Relaxed structures from a DFT study of a free-standing (001) film of 6 cation layers cut from monoclinic (P21/c) Hf0.5Zr0.5O2; Hf and Zr in alternate planes, with 1 × (O added as a peroxide) on each face per 27 Å² cell

They can include metastable forms, forms that only their symmetry keeps from distorting, and reference structures, such as a clean host or a free molecule. Many lattices were held, and may come from another functional. Learned potentials proposed many of the starting structures, and made any amorphous part.

A film (6 Hf, 26 O and 6 Zr atoms), relaxed in r2SCAN+rVV10:
38
Lattice="5.1087 0 0 0 5.2076 0 0 0 29.4" pbc="T T F"
O 4.639 0.937 7.017
O 3.592 2.012 7.014
O 1.402 4.115 7.445
Hf 2.859 0.217 8.001
Zr 0.154 2.752 8.249
O 1.606 1.47 8.848
O 3.675 3.942 9.184
O 4.016 1.276 9.626
O 0.904 3.561 10.126
Hf 2.544 2.386 10.578
Zr 4.808 4.999 10.919
O 1.308 1.002 11.39
O 3.224 3.906 11.882
O 3.659 1.349 12.221
O 0.484 4.253 12.794
Hf 2.134 0.229 13.187
Zr 4.373 2.829 13.578
O 0.902 1.63 13.985
O 2.797 3.929 14.538
O 3.245 1.273 14.845
O 0.056 3.552 15.437
Hf 1.703 2.376 15.815
Zr 3.943 4.985 16.208
O 0.483 0.971 16.617
O 2.379 3.868 17.165
O 2.817 1.313 17.499
O 4.75 4.245 18.038
Hf 1.272 0.213 18.472
Zr 3.52 2.826 18.818
O 0.069 1.648 19.263
O 2.006 3.915 19.763
O 2.372 1.236 20.202
O 4.442 3.722 20.576
Hf 0.821 2.459 21.103
Zr 3.222 4.993 21.444
O 4.692 1.098 21.943
O 2.453 3.131 22.366
O 1.401 4.198 22.386

A film (6 Hf, 26 O and 6 Zr atoms), relaxed in r2SCAN+rVV10:
38
Lattice="5.1087 0 0 0 5.2076 0 0 0 29.3" pbc="T T F"
O 4.65 0.943 6.986
O 3.605 2.019 6.984
O 1.41 4.123 7.425
Hf 2.872 0.224 7.974
Zr 0.164 2.757 8.223
O 1.621 1.481 8.815
O 3.682 3.946 9.16
O 4.029 1.279 9.596
O 0.907 3.558 10.11
Hf 2.558 2.392 10.55
Zr 4.818 5.006 10.896
O 1.33 0.994 11.352
O 3.229 3.912 11.862
O 3.675 1.36 12.187
O 0.48 4.279 12.788
Hf 2.149 0.236 13.158
Zr 4.382 2.832 13.558
O 0.932 1.664 13.936
O 2.796 3.933 14.525
O 3.264 1.267 14.8
O 0.042 3.531 15.442
Hf 1.726 2.392 15.776
Zr 3.944 4.991 16.194
O 0.51 0.948 16.547
O 2.364 3.889 17.162
O 2.836 1.357 17.418
O 4.72 4.29 18.068
Hf 1.283 0.243 18.397
Zr 3.508 2.822 18.825
O 0.054 1.652 19.188
O 1.903 3.93 19.755
O 2.435 1.278 20.052
O 4.312 3.633 20.72
Hf 0.831 2.381 21.043
Zr 2.887 4.847 21.429
O 4.595 1.002 22.036
O 0.902 0.595 22.094
O 2.003 3.359 22.316

A film (6 Hf, 26 O and 6 Zr atoms), relaxed in r2SCAN+rVV10:
38
Lattice="5.1087 0 0 0 5.2076 0 0 0 29.3" pbc="T T F"
O 4.05 1.841 6.98
O 1.501 4.259 7.266
O 0.084 4.666 7.251
Hf 3.166 0.366 7.925
Zr 0.126 2.825 8.215
O 1.759 1.573 8.611
O 3.599 3.928 9.227
O 4.133 1.288 9.55
O 0.898 3.543 10.124
Hf 2.562 2.406 10.48
Zr 4.804 4.978 10.903
O 1.353 0.952 11.255
O 3.207 3.877 11.87
O 3.678 1.344 12.134
O 0.453 4.3 12.78
Hf 2.137 0.236 13.108
Zr 4.352 2.827 13.524
O 0.927 1.677 13.877
O 2.779 3.95 14.491
O 3.25 1.283 14.765
O 0.025 3.525 15.397
Hf 1.698 2.386 15.741
Zr 3.93 4.99 16.143
O 0.495 0.95 16.521
O 2.364 3.869 17.106
O 2.816 1.32 17.423
O 4.729 4.269 17.983
Hf 1.266 0.218 18.398
Zr 3.509 2.833 18.751
O 0.071 1.668 19.177
O 1.995 3.926 19.699
O 2.368 1.244 20.128
O 4.428 3.719 20.513
Hf 0.814 2.465 21.031
Zr 3.209 4.995 21.372
O 4.686 1.098 21.862
O 2.441 3.134 22.299
O 1.39 4.202 22.32
